Relaxed point defects in TiO4Sr2 (I4/mmm)

Each is one defect in a periodic cell, named by the atoms that it adds and removes. Nearby atoms may have rearranged, and its site needn't be the most stable one. Unless it was free, the lattice is the bulk crystal's, which may come from another functional.

O in place of one Ti atom (O37Sr18Ti8, charge -2), loosely relaxed in r2SCAN+rVV10:
63
Lattice="-5.8142 -5.8142 -6.276 -5.8142 5.8142 -6.276 5.8142 -5.8142 -6.276" pbc="T T T"
O -5.811 -5.812 -16.528
O -3.863 -7.747 -14.5
O -3.851 -3.872 -14.518
O -7.776 -3.827 -14.541
Sr -1.99 -9.515 -14.388
Sr -1.988 -2.084 -14.392
Sr -5.83 -1.972 -14.371
Sr -5.787 -5.817 -14.253
Sr -1.923 -5.815 -14.349
Ti -3.859 -7.762 -12.481
Ti 0.009 -7.782 -12.506
O -1.959 -7.711 -12.487
O -3.885 -5.819 -12.509
O 0.005 -5.835 -12.544
O -5.806 -3.858 -12.543
Ti -3.851 -3.879 -12.481
O -1.952 -3.932 -12.504
Ti 0.01 -3.899 -12.486
O -7.738 -1.947 -12.548
O -3.818 -1.938 -12.533
O -5.749 -0.011 -12.474
O 0.052 -2.127 -12.423
Sr -1.745 -9.851 -10.76
Sr -1.898 -5.826 -10.692
Sr -5.836 -1.953 -10.729
Sr -9.826 -1.777 -10.745
Sr -1.761 -1.79 -10.745
O -7.766 -3.852 -10.58
O -7.761 -0.007 -10.553
O -3.648 -0.008 -10.621
O 0.03 -7.742 -10.525
O 0.022 -3.982 -10.493
O -3.928 -3.911 -10.531
O -6.131 -5.448 -8.522
O -1.801 -5.825 -8.267
O 1.893 -5.831 -8.262
O -5.832 -1.867 -8.311
O -5.835 1.919 -8.291
O -1.944 -1.975 -8.25
Sr -0.019 -3.872 -8.085
Sr -3.87 -0.015 -8.109
Sr -3.976 -3.884 -8.043
Sr -3.928 3.827 -8.019
O 4.017 -5.734 -6.519
O -3.793 -5.832 -6.401
Ti -2.013 -5.823 -6.292
Ti 1.893 -5.825 -6.324
O -1.926 -3.88 -6.261
O 1.982 -3.889 -6.251
O -5.807 -3.749 -6.305
Ti -1.956 -1.97 -6.272
O 0.009 -1.973 -6.267
O -3.852 -1.905 -6.27
O -1.914 -0.007 -6.274
O -3.856 1.858 -6.289
Ti -1.958 1.949 -6.259
Sr -0.034 -0.018 -4.558
Sr -4.051 -4.073 -4.499
Sr -0.021 -3.876 -4.45
Sr -3.873 -0.015 -4.442
O -1.89 -1.933 -4.278
O 1.851 -1.893 -4.233
O -0.52 -0.281 -0.952

O in place of one Ti atom (O37Sr18Ti8, charge -4), loosely relaxed in r2SCAN+rVV10:
63
Lattice="-5.8142 -5.8142 -6.276 -5.8142 5.8142 -6.276 5.8142 -5.8142 -6.276" pbc="T T T"
O -3.896 -7.732 -14.485
O -7.718 -3.903 -14.486
O -3.9 -3.885 -14.502
Sr -1.944 -5.852 -14.329
Sr -2.062 -2.056 -14.318
Sr -5.843 -1.948 -14.332
O -1.952 -3.934 -12.556
O 0.008 -9.593 -12.532
Ti 0.005 -7.798 -12.52
O -1.949 -7.729 -12.509
O -3.87 -5.816 -12.476
O 0.002 -5.819 -12.481
O -5.816 -3.873 -12.468
Ti -3.877 -3.875 -12.451
Ti -0.021 -3.843 -12.542
O -3.921 -1.953 -12.537
O -0.025 -2.048 -12.533
O -7.746 -1.949 -12.523
O -9.591 0.009 -12.533
Ti -7.794 0.004 -12.533
O -5.821 0.001 -12.484
Ti -3.847 -0.021 -12.529
O -2.052 -0.023 -12.526
Sr -1.918 -5.824 -10.697
Sr -5.837 -1.916 -10.692
Sr -1.777 -1.782 -10.743
O -0.001 -7.75 -10.495
O -0.005 -3.891 -10.496
O -3.753 -3.767 -10.548
O -7.745 -0.006 -10.496
O -3.9 -0.003 -10.495
O -0.002 -0.007 -10.203
O -5.301 -5.299 -8.683
O -1.87 -5.813 -8.263
O 1.859 -5.831 -8.264
O -5.818 -1.873 -8.261
O -5.826 1.865 -8.267
O -1.939 -1.937 -8.231
Sr 0.021 -3.885 -8.057
Sr -3.885 0.017 -8.054
Sr 4.097 -4.109 -8.039
Sr -3.77 -3.764 -8.037
Sr -4.115 4.105 -8.038
Sr -0.004 -0.002 -7.939
O -1.912 -3.872 -6.263
O 1.933 -3.876 -6.251
O -3.873 -1.9 -6.267
O -3.876 1.919 -6.261
Ti -1.955 -1.959 -6.195
O -0.01 -1.962 -6.228
Ti 1.977 -1.994 -6.236
O -1.966 -0.01 -6.217
Ti -1.992 1.978 -6.239
Sr -0.025 -0.031 -4.604
Sr -4.05 -4.055 -4.467
Sr 4.043 -4.061 -4.456
Sr -4.055 4.036 -4.459
Sr 0.007 -3.911 -4.422
Sr -3.909 0.013 -4.425
O -2.032 -2.041 -4.282
O 1.91 -1.949 -4.255
O -1.954 1.926 -4.257
O -0.515 -0.502 -2.373

O in place of one Ti atom (O37Sr18Ti8, charge -6), relaxed in r2SCAN+rVV10:
63
Lattice="-5.8142 -5.8142 -6.276 -5.8142 5.8142 -6.276 5.8142 -5.8142 -6.276" pbc="T T T"
O -5.809 -5.813 -16.456
O -3.937 -7.685 -14.483
O -3.911 -3.935 -14.485
Sr -2.016 -5.822 -14.292
Sr -5.81 -2.016 -14.348
Sr -1.974 -1.922 -14.307
O -3.946 -1.921 -12.674
O -0.02 -9.611 -12.566
O -7.74 -1.951 -12.558
Ti -0.03 -7.81 -12.528
O -1.97 -7.728 -12.492
O 0.002 -5.824 -12.491
O -5.845 -3.888 -12.46
O -1.981 -3.931 -12.459
Ti -0.047 -3.844 -12.494
O -0.066 -2.046 -12.492
O -2.095 -0.001 -12.451
O -3.876 -5.816 -12.372
Ti -3.891 -3.832 -12.414
O -5.813 0.012 -12.29
Sr -5.813 -5.792 -10.704
Sr -5.888 -1.872 -10.686
Sr -9.855 -1.74 -10.749
Sr -1.833 -1.745 -10.716
Sr -1.919 -5.856 -10.596
O -3.905 -3.396 -10.595
O -0.002 -7.799 -10.499
O 0.016 -3.892 -10.487
O -7.845 -0.011 -10.464
O -3.878 0.008 -10.451
O -3.846 -5.747 -9.42
O 1.806 -5.822 -8.281
O -5.876 -1.882 -8.257
O -1.46 -5.824 -8.17
O -1.94 -1.919 -8.212
O -5.914 1.879 -8.243
O -1.905 1.862 -8.203
Sr -3.996 -3.924 -8.097
Sr 0.014 -3.816 -8.066
Sr -4.239 4.101 -8.089
Sr 3.937 -4.054 -8.023
Sr -3.906 0.009 -8.039
Sr 0.008 -0.007 -7.895
O -3.757 -5.808 -6.353
Ti -1.939 -5.819 -6.351
O 1.884 -3.892 -6.399
Ti 1.927 -5.822 -6.289
O -1.931 -3.874 -6.299
O -3.903 -1.902 -6.265
O -3.905 1.917 -6.265
Ti -1.99 -1.969 -6.194
Ti 1.938 -1.995 -6.156
O -0.036 -1.931 -6.161
O -2 -0.01 -6.172
Ti -2.003 1.973 -6.228
Sr -4.036 -4.082 -4.484
Sr 3.993 -4.063 -4.442
Sr -0.056 -3.94 -4.403
Sr -3.92 -0.006 -4.42
O 1.93 -2.366 -4.309
O -2.081 -2.095 -4.269
O -2.022 2.022 -4.26
O -0.64 -0.144 -2.29

O in place of one Ti atom (O37Sr18Ti8, charge -1, atomic moments summing to 0.9 μB), loosely relaxed in r2SCAN+rVV10:
63
Lattice="-5.8142 -5.8142 -6.276 -5.8142 5.8142 -6.276 5.8142 -5.8142 -6.276" pbc="T T T"
O -7.754 -3.844 -14.554
O -3.882 -7.726 -14.517
O -3.872 -3.886 -14.539
Sr -2.011 -9.526 -14.389
Sr -2.005 -2.075 -14.39
Sr -5.835 -1.979 -14.37
Sr -5.793 -5.823 -14.267
Sr -1.941 -5.813 -14.348
Ti -7.831 -0.011 -12.561
O 0.003 -9.574 -12.545
Ti -3.868 -7.757 -12.483
Ti 0.003 -7.779 -12.525
O -1.963 -7.699 -12.504
O -3.913 -5.819 -12.512
O -5.807 -3.872 -12.548
Ti -3.862 -3.888 -12.484
O -1.958 -3.94 -12.519
Ti 0.006 -3.892 -12.512
O -7.732 -1.95 -12.55
O -3.821 -1.939 -12.536
O -5.744 -0.004 -12.482
O 0.031 -2.104 -12.354
Sr -1.818 -9.766 -10.764
Sr -1.895 -5.825 -10.698
Sr -5.843 -1.96 -10.733
Sr -1.838 -1.89 -10.743
O -7.765 -3.845 -10.582
O -7.747 -0.009 -10.551
O -3.623 -0.005 -10.629
O 0.022 -7.73 -10.529
O 0.023 -3.998 -10.494
O -3.917 -3.896 -10.535
O -0.019 0.002 -10.31
O -6.144 -5.458 -8.491
O -1.821 -5.822 -8.258
O 1.944 -5.829 -8.25
O -1.929 -1.96 -8.257
O -5.829 -1.875 -8.3
O -5.832 1.957 -8.276
Sr -0.022 -3.867 -8.086
Sr -3.854 -0.017 -8.106
Sr -3.973 -3.893 -8.035
Sr -3.921 3.842 -8.013
O 4.104 -5.781 -6.503
O -3.803 -5.837 -6.355
Ti 1.883 -5.825 -6.314
O -1.931 -3.879 -6.261
O 2 -3.887 -6.256
Ti -1.958 -1.967 -6.273
O 0.008 -1.967 -6.269
O -3.852 -1.91 -6.274
O -5.799 -0.01 -6.271
O -1.903 -0.007 -6.28
O -3.853 1.876 -6.3
Ti -1.955 1.943 -6.264
Sr -3.991 -3.995 -4.507
Sr -0.044 -0.018 -4.539
Sr -3.955 3.952 -4.476
Sr -0.03 -3.868 -4.45
Sr -3.877 -0.012 -4.449
O -1.898 -1.942 -4.28
O 1.867 -1.909 -4.238
O -0.48 -0.269 -0.923

O in place of one Ti atom (O37Sr18Ti8, charge -3, atomic moments summing to 0.9 μB), loosely relaxed in r2SCAN+rVV10:
63
Lattice="-5.8142 -5.8142 -6.276 -5.8142 5.8142 -6.276 5.8142 -5.8142 -6.276" pbc="T T T"
O -3.907 -3.898 -14.516
Sr -1.94 -5.848 -14.331
Sr -2.071 -2.068 -14.317
Sr -5.844 -1.94 -14.336
O 0.004 -9.603 -12.509
Ti 0.005 -7.799 -12.521
O -1.953 -7.737 -12.522
O -3.881 -5.818 -12.492
O -0.003 -5.82 -12.492
O -5.819 -3.887 -12.493
Ti -3.883 -3.881 -12.465
O -1.96 -3.928 -12.541
Ti -0.019 -3.843 -12.532
O -7.751 -1.953 -12.53
O -3.919 -1.961 -12.53
O -0.018 -2.038 -12.506
O -9.598 0.009 -12.514
Ti -7.794 0.005 -12.529
O -5.82 -0.002 -12.489
Ti -3.848 -0.02 -12.531
O -2.042 -0.023 -12.521
Sr -1.824 -1.824 -10.754
Sr -1.919 -5.831 -10.698
Sr -5.838 -1.921 -10.695
O -0.005 -7.744 -10.499
O -0.002 -3.897 -10.5
O -3.8 -3.804 -10.544
O -7.74 -0.01 -10.498
O -3.893 0 -10.501
O -0.007 -0.01 -10.249
O -5.319 -5.324 -8.618
O -1.883 -5.804 -8.257
O 1.87 -5.835 -8.259
O -5.808 -1.891 -8.256
O -5.832 1.884 -8.257
O -1.926 -1.927 -8.241
O 1.907 -1.91 -8.224
O -1.902 1.903 -8.225
Sr 0.019 -3.889 -8.06
Sr -3.888 0.017 -8.055
Sr 4.056 -4.067 -8.027
Sr -3.759 -3.756 -8.035
Sr -0.004 -0.003 -7.963
Sr -4.074 4.063 -8.026
O -1.912 -3.864 -6.251
O 1.931 -3.872 -6.255
O -3.865 -1.903 -6.256
O -3.872 1.918 -6.259
Ti 1.97 -1.985 -6.245
Ti -1.947 -1.95 -6.2
O -0.007 -1.942 -6.234
O -1.951 -0.007 -6.227
Ti -1.983 1.971 -6.249
Sr -0.019 -0.018 -4.599
Sr -4.004 -4.009 -4.476
Sr 3.982 -4.002 -4.464
Sr -3.994 3.982 -4.463
Sr 0.007 -3.906 -4.421
Sr -3.908 0.01 -4.424
O -2.005 -2.009 -4.272
O 1.917 -1.946 -4.256
O -1.945 1.929 -4.257
O -0.509 -0.491 -2.321

O in place of one Ti atom (O37Sr18Ti8, charge -5, atomic moments summing to 0.9 μB), loosely relaxed in r2SCAN+rVV10:
63
Lattice="-5.8142 -5.8142 -6.276 -5.8142 5.8142 -6.276 5.8142 -5.8142 -6.276" pbc="T T T"
O -3.918 -7.692 -14.493
O -3.902 -3.935 -14.493
Sr -1.994 -5.821 -14.315
Sr -5.825 -1.972 -14.345
Sr -1.908 -1.885 -14.306
Sr -5.805 -5.815 -14.193
O -3.927 -1.925 -12.667
O -0.038 -9.595 -12.536
Ti -0.051 -7.791 -12.485
O -1.976 -7.702 -12.531
O -0.01 -5.824 -12.489
O -5.838 -3.873 -12.466
O -1.975 -3.945 -12.523
Ti -0.057 -3.855 -12.478
O -0.049 -2.053 -12.511
O -7.761 -1.953 -12.516
O -2.064 -0.007 -12.526
O -3.912 -5.818 -12.355
Ti -3.89 -3.832 -12.434
O -5.811 -0.001 -12.368
Sr -5.847 -1.891 -10.685
Sr -1.834 -1.751 -10.716
Sr -9.874 -1.747 -10.731
Sr -2.03 -5.83 -10.592
O -3.809 -3.466 -10.592
O -0.049 -7.763 -10.495
O -0.034 -3.893 -10.492
O -7.801 -0.007 -10.48
O -3.866 0.002 -10.486
O -0.009 -0.003 -10.189
O -4.107 -5.789 -9.359
O 1.833 -5.819 -8.293
O -5.842 -1.899 -8.259
O -5.857 1.89 -8.255
O -1.615 -5.819 -8.185
O -1.962 -1.951 -8.203
O -1.939 1.924 -8.2
Sr -0.011 -3.857 -8.069
Sr -3.94 -0.001 -8.053
Sr 3.945 -3.987 -8.027
Sr -4.032 -3.912 -8.039
Sr -4.096 3.961 -8.034
O 1.897 -3.896 -6.395
O -3.778 -5.815 -6.311
Ti -1.971 -5.817 -6.292
Ti 1.948 -5.822 -6.293
O -2.01 -0.008 -6.256
O -1.949 -3.872 -6.241
Ti -2.003 -1.973 -6.227
O -0.029 -1.953 -6.195
Ti 1.929 -1.996 -6.172
O -3.906 -1.911 -6.216
O -3.904 1.902 -6.223
Ti -2.008 1.97 -6.239
Sr -4.062 -4.074 -4.456
Sr -0.141 -0.01 -4.506
Sr 3.985 -4.071 -4.441
Sr -0.025 -3.933 -4.409
Sr -3.929 -0.002 -4.42
O 1.995 -2.335 -4.316
O -1.989 -1.957 -4.255
O -1.978 1.929 -4.252
O -0.331 -0.068 -2.205

O in place of one Ti atom (O37Sr18Ti8, charge +1, atomic moments summing to 0.8 μB), loosely relaxed in r2SCAN+rVV10:
63
Lattice="-5.8142 -5.8142 -6.276 -5.8142 5.8142 -6.276 5.8142 -5.8142 -6.276" pbc="T T T"
O -5.803 -5.808 -16.608
O -3.87 -7.75 -14.533
O -7.753 -3.873 -14.534
O -3.906 -3.911 -14.539
Sr -1.962 -9.635 -14.374
Sr -1.967 -5.851 -14.393
Sr -2.103 -2.097 -14.446
Sr -9.623 -1.968 -14.378
Sr -5.848 -1.974 -14.39
O -3.891 -1.945 -12.551
O -0.075 -1.687 -12.624
O -1.729 -0.081 -12.6
Ti -7.812 -0.01 -12.552
Ti 0.002 -7.825 -12.545
O -1.947 -7.67 -12.54
O -3.899 -5.813 -12.529
O -5.822 -3.892 -12.532
Ti -3.893 -3.907 -12.515
O -1.945 -3.843 -12.549
O -7.69 -1.944 -12.541
Sr -1.875 -9.732 -10.75
Sr -9.719 -1.88 -10.751
Sr -1.951 -5.836 -10.712
Sr -5.84 -1.959 -10.715
Sr -1.96 -1.96 -10.713
O 0.011 -7.705 -10.56
O -0.007 -3.691 -10.631
O -7.708 0.014 -10.563
O -3.687 -0.002 -10.632
O -3.915 -3.916 -10.53
O -1.85 -5.812 -8.276
O -5.815 -1.865 -8.276
O -1.94 -1.938 -8.259
O 2.008 -5.82 -8.25
O -5.828 2.004 -8.25
Sr -0.022 -3.838 -8.132
Sr -3.837 -0.03 -8.131
Sr -3.895 -3.898 -8.039
Sr -0.004 -0.009 -7.992
O -3.791 -5.833 -6.322
O 0.051 -5.779 -6.253
Ti 1.841 -5.838 -6.311
O -1.923 -3.865 -6.282
O 2.023 -3.894 -6.282
O -5.839 -3.791 -6.305
Ti -1.954 -1.967 -6.272
Ti 1.959 -1.961 -6.256
O -3.869 -1.903 -6.284
O 0.007 -1.929 -6.269
O -1.963 0.014 -6.269
O -5.787 0.053 -6.257
Ti -5.827 1.827 -6.31
Ti -1.948 1.941 -6.259
O -3.904 2.063 -6.281
Sr -3.951 -3.961 -4.512
Sr -0.032 -0.036 -4.493
Sr -0.015 -3.856 -4.445
Sr -3.853 -0.019 -4.446
O -1.931 -1.931 -4.294
O 1.915 -1.925 -4.274
O -1.926 1.913 -4.272
O -0.224 -0.232 -1.946
O -0.32 -0.347 -0.456

Sr in place of one O atom (O35Sr19Ti9, charge +2), relaxed in r2SCAN+rVV10:
63
Lattice="-5.8142 -5.8142 -6.276 -5.8142 5.8142 -6.276 5.8142 -5.8142 -6.276" pbc="T T T"
O -5.829 -5.519 -16.986
O -3.85 -3.875 -14.547
Sr -5.8 -5.78 -14.415
Sr -1.985 -5.776 -14.366
Sr -5.799 -1.967 -14.414
Sr -1.991 -1.976 -14.367
Sr -9.616 -1.944 -14.35
Sr -0.653 -9.689 -12.565
Ti -3.896 -7.718 -12.554
O -1.957 -7.724 -12.555
O -3.883 -5.82 -12.553
Ti -7.734 -3.875 -12.554
O -5.802 -3.875 -12.554
Ti -3.868 -3.875 -12.554
O -1.944 -3.875 -12.554
O -7.731 -1.932 -12.554
O -3.882 -1.93 -12.554
Ti -7.701 -0.021 -12.551
O -5.802 -0.027 -12.551
O -1.958 -0.024 -12.566
Ti -3.896 -0.03 -12.549
Sr -9.622 -1.947 -10.759
O -0.014 -8.057 -10.706
Sr -5.797 -5.779 -10.692
Sr -1.99 -5.775 -10.74
Sr -5.8 -1.972 -10.691
Sr -1.986 -1.971 -10.741
O -3.846 -3.874 -10.559
O 0.023 -3.865 -10.561
O -7.736 -0.023 -10.545
O -3.916 -0.021 -10.53
Sr 3.384 -3.879 -8.384
O -1.921 -5.834 -8.285
O 1.886 -5.839 -8.307
O -1.923 -1.915 -8.284
O 1.891 -1.912 -8.304
O -5.786 1.928 -8.269
Sr -3.697 -3.874 -8.16
O -1.964 1.937 -8.234
O -5.819 -5.514 -8.128
Sr -0.053 -3.877 -8.105
O -5.822 -2.223 -8.124
Sr -3.806 0.01 -8.074
O -3.834 -5.794 -6.276
O -1.894 -3.875 -6.277
O 1.913 -3.875 -6.276
O -3.835 -1.958 -6.273
Ti -1.886 -1.914 -6.277
O 0.011 -1.909 -6.277
Ti -5.709 -1.664 -6.273
O -1.918 -0.004 -6.277
O -5.802 0.076 -6.263
Ti -5.792 1.939 -6.278
O -3.846 1.94 -6.277
O -5.804 3.803 -6.288
Ti -5.709 5.543 -6.281
Sr -3.803 0.011 -4.484
Sr -3.697 -3.875 -4.394
Sr -0.054 -3.874 -4.449
O -1.92 -1.914 -4.269
O 1.893 -1.915 -4.251
O -1.961 1.94 -4.321
Sr 3.408 -3.87 -4.177

Sr in place of one O atom (O35Sr19Ti9, charge +4), relaxed in r2SCAN+rVV10:
63
Lattice="-5.8142 -5.8142 -6.276 -5.8142 5.8142 -6.276 5.8142 -5.8142 -6.276" pbc="T T T"
O -7.671 -3.749 -14.678
O -3.875 -7.721 -14.591
O -3.876 -3.908 -14.591
Sr -1.944 -9.607 -14.448
Sr -1.94 -5.815 -14.413
Sr -9.645 -1.957 -14.395
Sr -1.946 -2.024 -14.447
Sr -5.779 -1.943 -14.388
Sr -5.456 -5.815 -14.203
Ti -3.868 -7.755 -12.562
O -1.927 -7.683 -12.625
Ti -7.725 -3.896 -12.62
O -5.788 -3.891 -12.605
Ti -3.868 -3.875 -12.562
O -1.927 -3.947 -12.624
O -7.732 -1.952 -12.579
O -0.01 -9.717 -12.456
O -3.846 -5.815 -12.543
O -0.025 -5.815 -12.536
O -3.797 -1.943 -12.538
O -0.011 -1.912 -12.455
Ti -3.82 -0.001 -12.521
O -9.791 0 -12.37
O -1.789 -0.002 -11.928
Sr -1.947 -9.216 -10.84
Sr -1.949 -2.415 -10.839
Sr -9.547 -2.051 -10.786
Sr -5.807 -5.815 -10.747
Sr -1.929 -5.816 -10.729
Sr -5.803 -1.938 -10.748
O -3.877 -7.704 -10.599
O 0.042 -7.706 -10.59
O -3.878 -3.928 -10.6
O 0.04 -3.924 -10.589
O -7.698 0 -10.609
O -4.077 -0.001 -10.468
Sr -2.001 -0.001 -9.492
O -1.857 -2.066 -8.401
O -5.823 -1.993 -8.258
O -5.824 1.992 -8.256
O -2.056 -5.815 -8.234
O 2.218 -5.815 -8.144
Sr -3.831 -3.859 -8.12
Sr 0.036 -3.871 -8.111
Sr -4.295 -0.001 -8.002
O -1.904 -0.001 -6.599
O 0.057 -5.815 -6.363
O -3.855 -1.913 -6.358
O -3.856 1.911 -6.357
Ti -1.894 -5.815 -6.289
O -1.918 -3.864 -6.302
O 2.018 -3.874 -6.262
Ti -5.788 -1.941 -6.282
Ti -1.91 -1.92 -6.343
O 0.026 -1.925 -6.328
Ti -5.788 1.94 -6.281
Sr 0.013 -3.878 -4.472
Sr -3.733 -3.764 -4.51
O -1.934 -1.849 -4.393
Sr -3.841 0 -4.439
O -1.934 1.848 -4.394
O -0.126 -0.001 -1.987
Ti -0.015 -0.001 -0.188

Sr in place of one O atom (O35Sr19Ti9, charge +3, atomic moments summing to 0.9 μB), relaxed in r2SCAN+rVV10:
63
Lattice="-5.8142 -5.8142 -6.276 -5.8142 5.8142 -6.276 5.8142 -5.8142 -6.276" pbc="T T T"
O -5.867 -5.49 -17.022
O -3.842 -3.877 -14.543
Sr -5.794 -5.787 -14.419
Sr -1.988 -5.762 -14.38
Sr -5.792 -1.965 -14.42
Sr -1.996 -1.997 -14.38
Sr -9.592 -1.931 -14.345
Sr -0.907 -9.688 -12.565
Ti -3.874 -7.708 -12.553
O -1.946 -7.607 -12.551
O -3.915 -5.813 -12.551
Ti -7.719 -3.875 -12.554
O -5.799 -3.875 -12.556
Ti -3.875 -3.875 -12.554
O -1.925 -3.875 -12.553
O -7.72 -1.919 -12.556
O -3.915 -1.936 -12.555
O -1.946 -0.141 -12.562
Ti -7.682 -0.004 -12.553
Ti -3.874 -0.043 -12.552
Sr -9.61 -1.926 -10.766
O -0.06 -8.118 -10.738
Sr -5.793 -5.782 -10.687
Sr -1.996 -5.754 -10.727
Sr -5.794 -1.965 -10.687
Sr -1.988 -1.988 -10.727
O -7.749 -3.873 -10.627
O -3.842 -3.873 -10.564
O 0.04 -3.838 -10.57
O -7.745 -0.025 -10.559
O -3.92 -0.027 -10.531
Sr -2.449 1.939 -10.358
Sr 3.35 -3.877 -8.477
O -1.923 -5.837 -8.277
O 1.884 -5.84 -8.305
O -1.931 -1.911 -8.272
O 1.89 -1.908 -8.301
O -5.776 1.903 -8.259
Sr -3.731 -3.87 -8.151
O -1.938 1.937 -8.205
O -5.868 -5.451 -8.096
Sr -0.055 -3.873 -8.114
O -5.862 -2.252 -8.088
Sr -3.796 -0.008 -8.067
O 0.025 -5.772 -6.275
O -3.862 -5.743 -6.285
O -1.904 -3.875 -6.277
O 2.103 -3.875 -6.277
O -3.862 -2.007 -6.268
O 0.025 -1.977 -6.278
Ti -1.868 -1.931 -6.277
Ti -5.704 -1.665 -6.266
O -1.906 -0.017 -6.277
Ti -5.778 1.939 -6.277
O -3.833 1.94 -6.276
O -5.726 3.814 -6.32
Ti -5.704 5.544 -6.289
O -5.725 0.066 -6.23
Sr -3.778 -0.007 -4.489
Sr -3.733 -3.879 -4.404
Sr -0.052 -3.877 -4.439
O -1.923 -1.911 -4.278
O 1.888 -1.911 -4.252

Sr in place of one Ti atom (O36Sr19Ti8, charge -2), loosely relaxed in r2SCAN+rVV10:
63
Lattice="-5.8142 -5.8142 -6.276 -5.8142 5.8142 -6.276 5.8142 -5.8142 -6.276" pbc="T T T"
O -3.86 -3.883 -14.555
O -7.797 -3.819 -14.525
Sr -1.893 -9.712 -14.41
Sr -1.93 -5.803 -14.384
Sr -1.988 -2.027 -14.403
Sr -9.678 -1.917 -14.387
Sr -5.81 -1.895 -14.383
Sr -5.785 -5.822 -14.28
O -1.94 -7.724 -12.561
O -1.958 -3.96 -12.577
Ti -7.738 -3.84 -12.56
O -3.962 -1.975 -12.588
Ti -3.858 -7.756 -12.539
O -3.876 -5.842 -12.513
O 0.007 -5.796 -12.532
O -5.806 -3.954 -12.526
Ti -3.87 -3.853 -12.518
O -7.605 -1.982 -12.542
O -5.815 -0.015 -12.542
O 0.081 -9.449 -12.379
O -9.464 -0.292 -12.391
Sr -1.898 -9.685 -10.676
Sr -1.927 -5.806 -10.706
Sr -5.796 -1.911 -10.717
Sr -1.932 -1.891 -10.723
O -3.804 -3.796 -10.585
O -0.01 -3.82 -10.565
O -3.848 -0.012 -10.579
O -0.022 -7.608 -10.504
O -7.624 0.024 -10.514
O -0.258 -0.031 -10.241
O -5.641 -5.545 -8.592
O -1.941 -5.786 -8.261
O 1.751 -5.754 -8.329
O -1.967 -2 -8.256
O 1.964 -1.966 -8.25
O -5.807 -1.906 -8.27
O -5.786 1.775 -8.332
Sr -3.895 -3.849 -8.153
Sr -0.009 -3.88 -8.121
Sr -3.871 0.04 -8.122
O 3.661 -5.967 -6.54
O -5.887 3.669 -6.519
Sr -5.803 -5.789 -6.273
Ti -1.903 -5.78 -6.257
Ti 1.906 -5.782 -6.296
O -1.999 -3.88 -6.258
O 1.964 -3.878 -6.267
O -0.002 -1.999 -6.281
Ti -5.818 -1.866 -6.29
Ti -1.965 -1.925 -6.312
O -3.858 -1.847 -6.272
O -1.925 -0.01 -6.299
Ti -5.81 1.917 -6.273
O -3.861 1.923 -6.265
Sr -0.02 -0.033 -4.537
Sr 0.004 -3.889 -4.442
Sr -3.867 -3.842 -4.426
Sr -3.888 0.011 -4.449
Sr -3.848 3.803 -4.402
O -1.957 -1.96 -4.29
O 1.969 -1.981 -4.286
O -1.987 1.96 -4.28

Sr in place of one Ti atom (O36Sr19Ti8, charge -1, atomic moments summing to 0.9 μB), loosely relaxed in r2SCAN+rVV10:
63
Lattice="-5.8142 -5.8142 -6.276 -5.8142 5.8142 -6.276 5.8142 -5.8142 -6.276" pbc="T T T"
O -7.739 -3.856 -14.532
O -3.909 -3.875 -14.543
Sr -1.947 -9.656 -14.386
Sr -1.944 -5.824 -14.37
Sr -2.107 -1.999 -14.419
Sr -9.552 -1.904 -14.387
Sr -5.804 -1.878 -14.369
Sr -5.808 -5.803 -14.254
Ti -3.861 -7.757 -12.551
O -1.959 -3.907 -12.577
O -1.953 -7.696 -12.544
O -3.888 -5.816 -12.523
O 0.009 -5.806 -12.453
Ti -7.75 -3.859 -12.542
O -5.811 -3.915 -12.491
Ti -3.878 -3.876 -12.528
O -7.676 -1.952 -12.542
O -3.927 -1.961 -12.525
Sr -0.056 -0.071 -12.481
Ti -7.702 0.015 -12.49
O -5.795 0.018 -12.461
Ti -3.895 0.011 -12.496
O -0.01 -9.51 -12.436
Sr -1.935 -9.606 -10.693
Sr -1.908 -5.791 -10.719
Sr -9.656 -1.968 -10.702
Sr -5.813 -1.97 -10.71
Sr -1.974 -2.02 -10.671
O -0.007 -3.705 -10.617
O -3.712 -0.017 -10.563
O -3.872 -7.754 -10.537
O -0.028 -7.712 -10.516
O -3.826 -3.854 -10.544
O -7.754 -0.035 -10.522
O -0.038 -0.155 -10.256
O -5.703 -5.51 -8.53
O -1.85 -5.786 -8.272
O 1.664 -5.789 -8.349
O -5.802 -1.895 -8.263
O -5.801 1.568 -8.348
O -1.969 -1.982 -8.239
O 1.963 -1.966 -8.249
Sr -3.833 -3.875 -8.071
Sr 0.01 -3.902 -8.116
Sr -3.848 -0.01 -8.101
O -5.829 3.649 -6.834
O 3.643 -5.845 -6.703
Ti -5.809 1.915 -6.366
O -3.688 -5.848 -6.319
Ti -5.807 -1.893 -6.29
Ti -1.942 -1.942 -6.27
O 0.005 -1.926 -6.27
O -1.931 0 -6.267
O -3.855 1.937 -6.296
O -1.911 -3.86 -6.222
O 1.936 -3.855 -6.229
O -3.857 -1.908 -6.25
Sr -0.009 -0.039 -4.527
Sr -3.884 -3.856 -4.447
Sr 0.004 -3.852 -4.436
Sr -3.904 0.026 -4.448
O -1.917 -1.934 -4.269
O -1.975 1.971 -4.278
